Relaxed structures from a DFT study of Si on Al's site in AlN (P63mc)

They can include metastable forms, forms that only their symmetry keeps from distorting, and reference structures, such as a clean host or a free molecule. Many lattices were held, and may come from another functional. Learned potentials proposed many of the starting structures, and made any amorphous part.

A supercell with the defect (79 Al, 80 N and 1 Si atoms, net moment 1 μB), relaxed in HSE06:
160
Lattice="-12.4285 0 0 6.2142 -5.3817 9.9579 -1.5536 13.4542 0" pbc="T T T"
Al -9.318 1.678 0.036
Al -3.114 1.796 0.004
Al -10.865 4.462 0.005
Al -7.78 4.46 0
Al -4.659 4.495 0
Al -1.553 4.485 -0.001
Al -12.426 7.161 0.001
Al -9.321 7.169 -0.001
Al -7.779 9.884 0.002
Al -4.655 9.876 0.001
Al -1.514 9.894 0.007
Al -9.416 12.617 0.033
Al -3.073 12.577 0.007
Si -12.269 12.649 0.058
N -10.892 -0.906 1.854
N -7.758 -0.902 1.934
N -4.657 -0.896 1.898
N -1.553 -0.894 1.9
N -9.322 1.806 1.939
N -6.216 1.792 1.9
N -3.106 1.793 1.904
N 0.004 1.789 1.896
N -10.875 4.486 1.908
N -7.768 4.485 1.901
N -4.659 4.484 1.901
N -1.55 4.483 1.9
N -9.323 7.176 1.899
N -6.213 7.176 1.899
N -3.102 7.177 1.896
N 0.003 7.174 1.901
N -10.876 9.872 1.893
N -7.769 9.865 1.902
N -4.657 9.868 1.9
N -1.549 9.866 1.902
Al -10.869 0.906 2.497
Al -7.769 0.897 2.503
Al -4.662 0.897 2.49
Al -1.554 0.898 2.495
Al -9.319 3.597 2.501
Al -6.217 3.587 2.488
Al -3.105 3.588 2.488
Al 0.003 3.588 2.492
Al -10.873 6.279 2.495
Al -7.768 6.278 2.483
Al -4.657 6.279 2.481
Al -1.55 6.278 2.489
Al -9.321 8.969 2.487
Al -6.213 8.971 2.481
Al -3.106 8.969 2.485
Al 0.003 8.967 2.49
Al -10.864 11.662 2.493
Al -7.759 11.66 2.491
Al -4.662 11.664 2.485
Al -1.572 11.652 2.489
N -9.331 -1.791 4.387
N -6.21 -1.791 4.393
N -3.105 -1.792 4.386
N 0.002 -1.789 4.385
N -7.766 0.9 4.402
N -4.659 0.897 4.392
N -1.551 0.896 4.394
N 1.552 0.892 4.392
N -9.318 3.598 4.407
N -6.217 3.589 4.391
N -3.101 3.586 4.388
N 0.003 3.587 4.394
N -7.768 6.281 4.384
N -4.656 6.277 4.381
N -1.55 6.279 4.389
N 1.557 6.283 4.4
N -9.325 8.969 4.389
N -6.214 8.973 4.381
N -3.104 8.971 4.385
N 0.003 8.968 4.388
Al -7.766 -0.897 4.976
Al -4.657 -0.899 4.983
Al -1.556 -0.899 4.985
Al 1.55 -0.897 4.991
Al -9.32 1.8 4.981
Al -6.211 1.794 4.982
Al -3.106 1.793 4.98
Al -0.001 1.794 4.985
Al -7.764 4.494 4.989
Al -4.658 4.479 4.965
Al -1.552 4.487 4.983
Al 1.555 4.488 4.987
Al -9.315 7.175 4.988
Al -6.212 7.176 4.953
Al -3.104 7.175 4.972
Al 0 7.175 4.986
Al -7.77 9.87 4.967
Al -4.66 9.868 4.971
Al -1.549 9.868 4.97
Al 1.552 9.866 4.979
N -6.205 7.179 6.844
N -6.222 -3.583 6.863
N -3.112 -3.596 6.87
N 0.008 -3.582 6.863
N 3.107 -3.587 6.878
N -7.769 -0.897 6.878
N -4.655 -0.903 6.884
N -1.558 -0.905 6.887
N 1.554 -0.892 6.886
N -6.211 1.791 6.883
N -3.105 1.79 6.881
N -0.001 1.795 6.885
N 3.109 1.803 6.885
N -7.756 4.504 6.901
N -4.657 4.472 6.862
N -1.553 4.49 6.885
N 1.555 4.488 6.888
N -9.303 7.173 6.9
N -3.113 7.173 6.872
N -0.001 7.174 6.89
Al -4.67 6.267 7.425
Al -6.228 8.965 7.425
Al -6.214 -1.794 7.463
Al -3.109 -1.813 7.487
Al 0.001 -1.795 7.472
Al 3.108 -1.793 7.471
Al -7.767 0.897 7.467
Al -4.657 0.89 7.471
Al -1.554 0.891 7.472
Al 1.556 0.904 7.474
Al -6.208 3.584 7.468
Al -3.105 3.586 7.464
Al 0 3.593 7.474
Al 3.115 3.601 7.472
Al -7.728 6.303 7.489
Al -1.565 6.286 7.487
Al 1.56 6.283 7.476
Al -3.098 8.975 7.451
Al -0.001 8.973 7.47
Al 3.107 8.975 7.468
N -4.725 -4.541 9.333
N -1.513 -4.462 9.327
N -4.739 6.25 9.332
N 1.559 -4.482 9.368
N 4.648 -4.478 9.368
N -3.116 -1.854 9.388
N -6.214 -1.799 9.367
N 0.007 -1.785 9.371
N 3.107 -1.79 9.371
N -4.656 0.882 9.372
N -1.556 0.885 9.373
N 1.561 0.914 9.373
N 4.661 0.896 9.368
N -6.214 3.57 9.369
N -3.11 3.588 9.367
N -0.002 3.6 9.375
N 3.131 3.623 9.374
N -1.599 6.301 9.388
N 1.577 6.289 9.376
N -7.615 6.369 9.429
Al -6.241 -3.587 9.952
Al 0.009 -3.581 9.951
Al -0.004 1.797 9.957
Al 3.118 1.812 9.955
Al -4.67 4.459 9.951
Al -0.012 7.179 9.955
